Relaxed surfaces of La5Te7 (P-1)

Miller indices refer to the conventional cell with roughly a = 7.8 Å, b = 7.8 Å, c = 7.8 Å, alpha = 99.6°, beta = 99.6°, gamma = 99.6°. A slab's termination, or an adsorbate's site, needn't be the most stable one. Unless it was free, the lattice is the bulk crystal's, which may come from another functional.

A (11-1) slab (15 La and 21 Te atoms), relaxed in r2SCAN+rVV10 with the first 12 atoms held:
36
Lattice="10.1846 0 0 -3.052 9.7421 0 0 0 29.1941" pbc="T T F"
Te 1.077 4.598 12.565
La 4.204 5.531 12.948
Te 7.195 6.559 13.27
La 0.062 7.489 13.592
Te 3.113 8.418 13.914
La 6.104 9.446 14.236
Te 2.099 0.638 14.619
Te 8.249 2.573 15.299
La 1.105 3.568 15.658
Te 4.149 4.49 15.964
La 7.194 5.412 16.271
Te 0.05 6.407 16.629
Te 6.318 0.966 7.854
La 9.193 1.96 8.436
Te 2.08 2.857 8.464
Te 8.187 4.82 8.78
La 5.187 3.699 8.962
La 0.946 5.662 9.667
Te 4.031 6.554 9.825
Te 0.057 8.569 10.501
La 3.128 9.485 10.839
Te 9.236 0.71 11.221
La 2.092 1.661 11.567
Te 5.161 2.642 11.886
Te 6.061 8.245 17.346
La -1.03 9.309 17.605
Te 5.095 0.524 17.655
La 8.128 1.428 18.381
Te 1.044 2.437 18.678
La 4.122 3.317 18.858
Te 7.186 4.297 19.277
La 2.098 7.798 19.655
La 6.342 7.185 20.39
Te -0.836 8.186 20.604
Te 3.677 5.498 21.022
Te 4.395 9.549 21.014
